Relaxed surfaces of NiZnSb2Li2 (I-42d)

Miller indices refer to the conventional cell with roughly a = 6.0 Å, c = 12.1 Å. A slab's termination, or an adsorbate's site, needn't be the most stable one. Unless it was free, the lattice is the bulk crystal's, which may come from another functional.

A (101) slab (16 Li, 8 Ni, 16 Sb and 8 Zn atoms), relaxed in RPBE with the first 22 atoms held:
48
Lattice="7.5172 0 0 -2.3801 11.3171 0 0 0 25.3543" pbc="T T F"
Li 2.446 0.646 10.601
Sb 3.641 3.278 10.601
Li 5.015 6.305 10.601
Sb -1.308 8.937 10.601
Ni 1.19 2.872 11.293
Ni 3.759 8.531 11.293
Sb 0.023 5.108 11.833
Sb 2.592 10.766 11.833
Li 6.205 2.302 11.944
Li 1.256 7.96 11.944
Zn 4.949 4.578 12.677
Zn 0 10.237 12.677
Sb 1.213 1.343 13.369
Li 2.408 3.975 13.369
Sb 3.782 7.001 13.369
Li 4.977 9.633 13.369
Zn 6.139 0.626 14.061
Zn 1.19 6.284 14.061
Li 3.598 0.073 14.795
Li 6.167 5.731 14.795
Sb 4.831 2.925 14.906
Sb -0.118 8.584 14.906
Sb -1.047 5.527 7.67
Sb 3.701 0.183 7.784
Li 5.313 2.835 7.865
Li 5.183 7.873 8.192
Zn 0.741 8.977 8.434
Zn 4.008 5.157 8.534
Zn -1.188 10.955 8.532
Li 1.112 4.443 9.195
Li 3.534 10.173 9.187
Sb -0.19 1.75 9.471
Sb 2.508 7.236 9.461
Ni -0.04 6.845 9.679
Ni 4.897 1.137 9.882
Ni 4.935 7.964 15.507
Ni 2.418 2.327 15.656
Li -0.077 1.77 16.089
Sb 0.965 4.459 16.124
Sb 3.682 10.118 16.122
Li 2.478 7.3 16.283
Ni 1.218 9.876 16.636
Ni 6.042 4.152 16.731
Zn 3.493 4.386 16.958
Li 4.731 1.206 17.202
Sb 2.098 0.414 17.282
Sb 5.191 6.389 17.486
Li -1.435 9.204 17.517

A (101) slab (16 Li, 8 Ni, 16 Sb and 8 Zn atoms), relaxed in RPBE with the first 33 atoms held:
48
Lattice="7.5172 0 0 -2.3801 11.3171 0 0 0 25.3543" pbc="T T F"
Sb -1.047 5.527 6.42
Sb 3.701 0.183 6.534
Li 5.313 2.835 6.615
Li 5.183 7.873 6.942
Zn 0.741 8.977 7.184
Zn 4.008 5.157 7.284
Zn -1.188 10.955 7.282
Li 1.112 4.443 7.945
Li 3.534 10.173 7.937
Sb -0.19 1.75 8.221
Sb 2.508 7.236 8.211
Ni -0.04 6.845 8.429
Ni 4.897 1.137 8.632
Li 2.446 0.646 9.351
Sb 3.641 3.278 9.351
Li 5.015 6.305 9.351
Sb -1.308 8.937 9.351
Ni 1.19 2.872 10.043
Ni 3.759 8.531 10.043
Sb 0.023 5.108 10.583
Sb 2.592 10.766 10.583
Li 6.205 2.302 10.694
Li 1.256 7.96 10.694
Zn 4.949 4.578 11.427
Zn 0 10.237 11.427
Sb 1.213 1.343 12.119
Li 2.408 3.975 12.119
Sb 3.782 7.001 12.119
Li 4.977 9.633 12.119
Zn 6.139 0.626 12.811
Zn 1.19 6.284 12.811
Li 3.598 0.073 13.545
Li 6.167 5.731 13.545
Sb 4.841 2.865 13.557
Sb -0.11 8.582 13.705
Ni 4.938 7.955 14.267
Ni 2.427 2.309 14.382
Li -0.063 1.744 14.839
Sb 0.956 4.434 14.852
Sb 3.7 10.12 14.878
Li 2.478 7.288 15.039
Ni 6.025 4.1 15.42
Ni 1.24 9.881 15.407
Zn 3.5 4.329 15.651
Li 4.736 1.233 15.929
Sb 2.11 0.413 16.037
Sb 5.182 6.339 16.217
Li -1.43 9.187 16.29

A (101) slab with H added as an adsorbate (1 H, 16 Li, 8 Ni, 16 Sb and 8 Zn atoms), relaxed in RPBE with the first 33 atoms held:
49
Lattice="7.5172 0 0 -2.3801 11.3171 0 0 0 25.3543" pbc="T T F"
Sb -1.047 5.527 6.42
Sb 3.701 0.183 6.534
Li 5.313 2.835 6.615
Li 5.183 7.873 6.942
Zn 0.741 8.977 7.184
Zn 4.008 5.157 7.284
Zn -1.188 10.955 7.282
Li 1.112 4.443 7.945
Li 3.534 10.173 7.937
Sb -0.19 1.75 8.221
Sb 2.508 7.236 8.211
Ni -0.04 6.845 8.429
Ni 4.897 1.137 8.632
Li 2.446 0.646 9.351
Sb 3.641 3.278 9.351
Li 5.015 6.305 9.351
Sb -1.308 8.937 9.351
Ni 1.19 2.872 10.043
Ni 3.759 8.531 10.043
Sb 0.023 5.108 10.583
Sb 2.592 10.766 10.583
Li 6.205 2.302 10.694
Li 1.256 7.96 10.694
Zn 4.949 4.578 11.427
Zn 0 10.237 11.427
Sb 1.213 1.343 12.119
Li 2.408 3.975 12.119
Sb 3.782 7.001 12.119
Li 4.977 9.633 12.119
Zn 6.139 0.626 12.811
Zn 1.19 6.284 12.811
Li 3.598 0.073 13.545
Li 6.167 5.731 13.545
Sb 4.789 2.871 13.496
Sb -0.112 8.58 13.697
Ni 4.944 7.953 14.24
Ni 2.383 2.306 14.35
Sb 0.917 4.428 14.836
Sb 3.696 10.111 14.876
Li 2.485 7.261 15.044
Li -0.132 1.739 15.061
Ni 1.255 9.866 15.396
Ni 5.981 3.908 15.586
Zn 3.451 4.272 15.671
Sb 2.158 0.414 16.016
Li 4.785 1.391 16.04
Sb 5.195 6.253 16.123
H 6.237 2.531 16.335
Li -1.436 9.188 16.266

A (101) slab with H added as an adsorbate (1 H, 16 Li, 8 Ni, 16 Sb and 8 Zn atoms), relaxed in RPBE with the first 35 atoms held:
49
Lattice="7.5172 0 0 -2.3801 11.3171 0 0 0 25.3543" pbc="T T F"
Sb 5.191 6.389 6.619
Li -1.435 9.204 6.587
Sb 2.098 0.414 6.822
Li 4.731 1.206 6.902
Zn 3.493 4.386 7.146
Ni 6.042 4.152 7.373
Ni 1.218 9.876 7.468
Li 2.478 7.3 7.821
Li -0.077 1.77 8.015
Sb 0.965 4.459 7.981
Sb 3.682 10.118 7.982
Ni 2.418 2.327 8.448
Ni 4.935 7.964 8.597
Sb 4.831 2.925 9.199
Sb -0.118 8.584 9.199
Li 3.598 0.073 9.31
Li 6.167 5.731 9.31
Zn 6.139 0.626 10.043
Zn 1.19 6.284 10.043
Sb 1.213 1.343 10.735
Li 2.408 3.975 10.735
Sb 3.782 7.001 10.735
Li 4.977 9.633 10.735
Zn 4.949 4.578 11.427
Zn 0 10.237 11.427
Li 6.205 2.302 12.16
Li 1.256 7.96 12.16
Sb 0.023 5.108 12.271
Sb 2.592 10.766 12.271
Ni 1.19 2.872 12.811
Ni 3.759 8.531 12.811
Li 2.446 0.646 13.504
Sb 3.641 3.278 13.504
Li 5.015 6.305 13.504
Sb -1.308 8.937 13.504
Ni 4.912 1.138 14.226
Ni -0.034 6.857 14.409
Sb -0.139 1.682 14.579
Sb 2.515 7.225 14.631
Li 1.049 4.411 14.925
Li 3.576 10.171 15.118
Zn 0.793 9.048 15.548
Zn 4.01 5.168 15.58
Zn -1.316 10.84 15.738
Li 5.234 8.063 16.102
Li 5.423 2.896 16.152
Sb 3.613 0.248 16.273
Sb -1.054 5.593 16.436
H 5.036 9.936 16.537

A (101) slab with H added as an adsorbate (1 H, 16 Li, 8 Ni, 16 Sb and 8 Zn atoms), relaxed in RPBE with the first 33 atoms held:
49
Lattice="7.5172 0 0 -2.3801 11.3171 0 0 0 25.3543" pbc="T T F"
Sb -1.047 5.527 6.42
Sb 3.701 0.183 6.534
Li 5.313 2.835 6.615
Li 5.183 7.873 6.942
Zn 0.741 8.977 7.184
Zn 4.008 5.157 7.284
Zn -1.188 10.955 7.282
Li 1.112 4.443 7.945
Li 3.534 10.173 7.937
Sb -0.19 1.75 8.221
Sb 2.508 7.236 8.211
Ni -0.04 6.845 8.429
Ni 4.897 1.137 8.632
Li 2.446 0.646 9.351
Sb 3.641 3.278 9.351
Li 5.015 6.305 9.351
Sb -1.308 8.937 9.351
Ni 1.19 2.872 10.043
Ni 3.759 8.531 10.043
Sb 0.023 5.108 10.583
Sb 2.592 10.766 10.583
Li 6.205 2.302 10.694
Li 1.256 7.96 10.694
Zn 4.949 4.578 11.427
Zn 0 10.237 11.427
Sb 1.213 1.343 12.119
Li 2.408 3.975 12.119
Sb 3.782 7.001 12.119
Li 4.977 9.633 12.119
Zn 6.139 0.626 12.811
Zn 1.19 6.284 12.811
Li 3.598 0.073 13.545
Li 6.167 5.731 13.545
Sb 4.809 2.844 13.56
Sb -0.149 8.6 13.636
Ni 2.397 2.302 14.343
Ni 4.916 7.978 14.296
Li -0.124 1.762 14.853
Sb 0.915 4.42 14.857
Sb 3.708 10.143 14.922
Ni 5.987 4.089 15.409
Li 2.356 7.363 15.356
Ni 1.209 9.744 15.53
Zn 3.454 4.303 15.646
Sb 2.015 0.308 15.871
Li 4.661 1.162 15.935
Sb 5.114 6.312 16.207
H 1.129 8.454 16.425
Li -0.964 8.799 16.447
